Relaxed structures: Fm-3m CaTe(100) on C2/m Al2O3(100)

4 cells of CaTe(100) on 5 of Al2O3(100), with [001] along [011]; the film is strained by +2.1% and −1.4% in the plane and +0.1% along its normal. The learned potential PET-MAD placed the film on the substrate, for up to three pairs of terminations. DFT then relaxed up to 6 Å on each side of the interface, with the rest of the substrate held and the rest of the film rigid, and the same atoms of each slab alone.

The interface (80 Al, 24 Ca, 120 O and 24 Te atoms), relaxed in r2SCAN+rVV10:
248
Lattice="2.9028 5.6097 0 -11.6114 5.6097 0 0 0 53.76" pbc="T T F"
O -1.451 1.139 6.861
O -7.258 4.311 6.886
O -4.355 4.311 6.886
O -1.452 4.311 6.886
O 1.451 4.311 6.886
O -10.16 6.749 6.861
O -7.257 6.749 6.861
O -4.354 6.749 6.861
O -1.451 6.749 6.861
O -7.258 9.92 6.886
Al -8.708 5.534 7.12
Al -5.805 5.534 7.12
Al -2.902 5.534 7.12
Al 0 5.534 7.12
Al -8.708 11.144 7.12
Al -4.354 2.719 7.699
Al -1.451 2.719 7.699
Al -10.159 8.329 7.699
Al -7.256 8.329 7.699
Al -4.354 8.329 7.699
O -2.902 2.703 8.715
O 0.001 2.703 8.715
O -8.708 8.312 8.715
O -5.805 8.312 8.715
O -2.902 8.312 8.715
O -8.708 5.559 8.938
O -5.805 5.559 8.938
O -2.902 5.559 8.938
O 0.001 5.559 8.938
O -8.708 11.168 8.938
Al -10.159 5.522 9.905
Al -7.256 5.522 9.905
Al -4.354 5.522 9.905
Al -1.451 5.522 9.905
Al 1.452 5.522 9.905
Al -2.902 2.798 10.596
Al 0.001 2.798 10.596
Al -8.708 8.408 10.596
Al -5.805 8.408 10.596
Al -2.902 8.408 10.596
O -7.256 3.965 10.689
O -4.354 3.965 10.689
O -1.451 3.965 10.689
O 1.452 3.965 10.689
O -7.256 9.575 10.689
O -1.451 1.454 10.794
O -10.159 7.064 10.794
O -7.256 7.064 10.794
O -4.353 7.064 10.794
O -1.451 7.064 10.794
O -2.903 2.636 12.542
O 0 2.636 12.542
O -8.709 8.245 12.542
O -5.806 8.245 12.542
O -2.903 8.245 12.542
O 0 0.106 12.67
Al -1.451 1.284 12.712
O -8.709 5.715 12.67
O -5.806 5.715 12.67
O -2.903 5.715 12.67
O 0 5.715 12.67
Al -10.16 6.894 12.712
Al -7.257 6.894 12.712
Al -4.354 6.894 12.712
Al -1.451 6.894 12.712
Al -5.806 4.162 13.48
Al -2.903 4.162 13.48
Al 0 4.162 13.48
Al -8.709 9.772 13.48
Al -5.806 9.772 13.48
O -7.257 4.113 14.462
O -4.354 4.113 14.462
O -1.451 4.113 14.462
O 1.451 4.113 14.462
O -7.257 9.722 14.462
O -1.451 1.406 14.571
O -10.16 7.016 14.571
O -7.257 7.016 14.571
O -4.354 7.016 14.571
O -1.451 7.016 14.571
Al 0 1.357 15.553
Al -8.709 6.966 15.553
Al -5.806 6.966 15.553
Al -2.903 6.966 15.553
Al 0 6.966 15.553
Al -7.257 4.235 16.321
Al -4.354 4.235 16.321
Al -1.451 4.235 16.321
Al 1.451 4.235 16.321
Al -7.257 9.845 16.321
O -8.709 5.413 16.363
O -5.806 5.413 16.363
O -2.903 5.413 16.363
O 0 5.413 16.363
O -8.709 11.023 16.363
O -5.806 2.883 16.491
O -2.903 2.883 16.491
O 0 2.883 16.491
O -8.709 8.493 16.491
O -5.806 8.493 16.491
O -7.257 4.061 18.244
O -4.354 4.061 18.244
O -1.451 4.061 18.244
O 1.451 4.061 18.244
O -7.257 9.671 18.244
O -1.451 1.531 18.372
Al -2.903 2.709 18.414
Al 0 2.709 18.414
O -10.16 7.141 18.372
O -7.257 7.141 18.372
O -4.354 7.141 18.372
O -1.451 7.141 18.372
Al -8.709 8.319 18.414
Al -5.806 8.319 18.414
Al -2.903 8.319 18.414
Al -10.16 5.587 19.182
Al -7.257 5.587 19.182
Al -4.354 5.587 19.182
Al -1.451 5.587 19.182
Al 1.451 5.587 19.182
O -8.709 5.538 20.164
O -5.806 5.538 20.164
O -2.903 5.538 20.164
O 0 5.538 20.164
O -8.709 11.148 20.164
O -5.806 2.831 20.273
O -2.903 2.831 20.273
O 0 2.831 20.273
O -8.709 8.441 20.273
O -5.806 8.441 20.273
Al -4.354 2.782 21.255
Al -1.451 2.782 21.255
Al -10.16 8.391 21.255
Al -7.257 8.391 21.255
Al -4.354 8.392 21.255
Al 0 0.05 22.023
Al -8.709 5.66 22.023
Al -5.806 5.66 22.023
Al -2.903 5.66 22.023
Al 0 5.66 22.023
O -1.451 1.228 22.064
O -10.16 6.838 22.064
O -7.257 6.838 22.064
O -4.354 6.838 22.064
O -1.451 6.838 22.064
O -7.257 4.308 22.192
O -4.354 4.308 22.192
O -1.451 4.308 22.192
O 1.451 4.308 22.192
O -7.257 9.918 22.192
O -5.799 5.481 23.949
O -2.906 5.483 23.95
O -8.705 11.1 23.949
O -8.715 5.484 23.951
O 0.001 5.488 23.951
O -5.812 2.967 24.057
O -2.904 2.967 24.066
O 0.007 2.973 24.071
Al -7.256 4.143 24.144
Al -4.362 4.134 24.134
Al -1.452 4.137 24.122
Al 1.458 4.147 24.134
O -8.712 8.585 24.067
O -5.801 8.586 24.068
Al -7.255 9.752 24.142
Al -8.731 7.026 24.845
Al -5.786 7.025 24.838
Al -2.902 7.022 24.846
Al -2.901 1.413 24.86
Al 0.002 1.416 24.858
O -1.445 1.359 25.829
O -10.17 6.988 25.847
O -7.257 6.981 25.765
O -4.343 6.99 25.832
O -1.458 7.011 25.821
O -7.254 4.213 26.037
O -4.383 4.22 26.022
O -1.454 4.238 25.983
O 1.476 4.25 26.018
O -7.252 9.874 26.031
Al -2.906 4.219 26.984
Al 0 4.209 26.979
Al -8.696 9.855 27.043
Al -8.706 4.222 27.051
Al -5.816 4.194 27.059
Al -7.256 7.018 27.552
Al -1.433 6.997 27.647
Al -1.474 1.411 27.659
Al -4.37 6.973 27.67
Al -10.14 7.06 27.694
O -2.903 2.644 27.803
O -0.03 2.636 27.809
O -2.879 5.787 27.823
O -0.004 5.772 27.818
O -5.811 8.216 27.813
O -8.669 8.259 27.808
O -8.697 5.821 27.857
O -5.84 5.783 27.852
O 0.001 0.165 28.024
O -2.902 8.249 27.996
Ca -8.665 11.047 30.847
Ca -5.768 2.816 30.911
Te 0.048 6.942 30.949
Te -10.126 8.238 30.931
Te -4.281 5.599 30.97
Te -5.769 9.715 31.015
Ca -1.398 4.129 31.063
Ca -7.203 6.896 31.215
Ca -4.284 5.544 34.144
Ca 0.054 6.926 34.138
Ca -10.131 8.294 34.13
Te -2.834 8.349 34.124
Te -8.684 11.102 34.103
Te -1.396 4.12 34.16
Te -7.213 6.917 34.234
Ca -5.765 9.723 34.156
Ca -1.403 4.116 37.321
Te -4.306 5.519 37.321
Ca -7.209 6.921 37.321
Te 0.048 6.921 37.321
Te -10.112 8.324 37.321
Ca -2.855 8.324 37.321
Te -5.758 9.726 37.321
Ca -8.66 11.128 37.321
Te -1.403 4.116 40.505
Ca -4.306 5.519 40.505
Te -7.209 6.921 40.505
Ca 0.048 6.921 40.505
Ca -10.112 8.324 40.505
Te -2.855 8.324 40.505
Ca -5.758 9.726 40.505
Te -8.66 11.128 40.505
Ca -1.393 4.116 43.707
Te -4.3 5.518 43.655
Ca -7.199 6.921 43.707
Te 0.055 6.92 43.655
Te -10.105 8.323 43.655
Ca -2.845 8.323 43.707
Te -5.751 9.725 43.655
Ca -8.65 11.128 43.707
Ca -4.301 5.521 46.745
Ca 0.053 6.923 46.745
Ca -10.107 8.325 46.745
Ca -5.753 9.728 46.745
Te -1.401 4.119 46.909
Te -7.207 6.924 46.909
Te -2.853 8.326 46.909
Te -8.658 11.131 46.909

The strained slab of Fm-3m CaTe(100) alone (24 Ca and 24 Te atoms), relaxed in r2SCAN+rVV10:
48
Lattice="2.9028 5.6097 0 -11.6114 5.6097 0 0 0 30.24" pbc="T T F"
Te -4.301 5.521 7.127
Te 0.054 6.921 7.127
Te -10.105 8.328 7.126
Te -5.75 9.729 7.125
Ca -1.398 4.117 7.294
Ca -7.2 6.926 7.293
Ca -2.847 8.325 7.293
Ca -8.651 11.132 7.294
Ca -4.3 5.519 10.325
Ca 0.055 6.921 10.324
Ca -10.105 8.324 10.323
Ca -5.752 9.726 10.325
Te -1.399 4.117 10.378
Te -7.205 6.922 10.378
Te -2.849 8.323 10.378
Te -8.656 11.129 10.378
Ca -1.401 4.12 13.528
Te -4.304 5.522 13.528
Ca -7.207 6.925 13.528
Te 0.05 6.924 13.528
Te -10.11 8.327 13.528
Ca -2.853 8.327 13.528
Te -5.756 9.729 13.528
Ca -8.659 11.132 13.528
Te -1.401 4.12 16.711
Ca -4.304 5.522 16.711
Te -7.207 6.925 16.711
Ca 0.05 6.924 16.711
Ca -10.11 8.327 16.711
Te -2.853 8.327 16.711
Ca -5.756 9.729 16.711
Te -8.659 11.132 16.711
Ca -1.391 4.119 19.913
Te -4.298 5.521 19.862
Ca -7.197 6.924 19.913
Te 0.057 6.923 19.862
Te -10.103 8.326 19.862
Ca -2.843 8.326 19.913
Te -5.749 9.728 19.862
Ca -8.648 11.131 19.913
Ca -4.3 5.524 22.951
Ca 0.055 6.926 22.951
Ca -10.105 8.329 22.951
Ca -5.751 9.731 22.951
Te -1.399 4.122 23.115
Te -7.205 6.927 23.115
Te -2.851 8.33 23.115
Te -8.656 11.135 23.115
